Relaxed crystal structures

NbN (F-43m), relaxed in r2SCAN:
{"group": "F-43m", "cell": {"a": 8.675}, "sites": [["Nb", "4b", 0.5, 0.5, 0.5], ["Nb", "24g", 0.007, 0.25, 0.25], ["N", "24f", 0.2506, 0, 0], ["N", "4d", 0.75, 0.75, 0.75]]}

NbN (P63/mcm), relaxed in PBE:
{"group": "P6_3/mcm", "cell": {"a": 5.215, "c": 5.949}, "sites": [["Nb", "2a", 0, 0, 0.25], ["Nb", "4d", "1/3", "2/3", 0], ["N", "6g", 0.3927, 0, 0.25]]}

NbN (P-6m2), relaxed in r2SCAN:
{"group": "P-6m2", "cell": {"a": 6.018, "c": 2.913}, "sites": [["Nb", "1a", 0, 0, 0], ["Nb", "3k", 0.4966, 0.5034, 0.5], ["N", "3j", 0.1905, 0.8095, 0], ["N", "1e", "2/3", "1/3", 0]]}

NbN (I4/m), relaxed in r2SCAN:
{"group": "I4/m", "cell": {"a": 6.962, "c": 4.32}, "sites": [["Nb", "8h", 0.1831, 0.3798, 0], ["N", "8h", 0.3097, 0.1063, 0]]}

NbN (P63/mmc), relaxed in PBE:
{"group": "P6_3/mmc", "cell": {"a": 2.986, "c": 11.288}, "sites": [["Nb", "4f", "1/3", "2/3", 0.1221], ["N", "2a", 0, 0, 0], ["N", "2d", "1/3", "2/3", 0.75]]}

NbN (R-3m), relaxed in r2SCAN:
{"group": "R-3m", "cell": {"a": 2.973, "c": 33.867}, "sites": [["Nb", "6c", 0, 0, 0.2925], ["Nb", "6c", 0, 0, 0.208], ["N", "3a", 0, 0, 0], ["N", "6c", 0, 0, 0.4177], ["N", "3b", 0, 0, 0.5]]}

NbN (P63/mmc), relaxed in r2SCAN:
{"group": "P6_3/mmc", "cell": {"a": 2.941, "c": 11.6}, "sites": [["Nb", "2a", 0, 0, 0], ["Nb", "2b", 0, 0, 0.25], ["N", "4f", "1/3", "2/3", 0.1279]]}

NbN (R-3m), relaxed in PBE:
{"group": "R-3m", "cell": {"a": 2.987, "c": 33.814}, "sites": [["Nb", "6c", 0, 0, 0.2928], ["Nb", "6c", 0, 0, 0.2079], ["N", "3a", 0, 0, 0], ["N", "6c", 0, 0, 0.4177], ["N", "3b", 0, 0, 0.5]]}
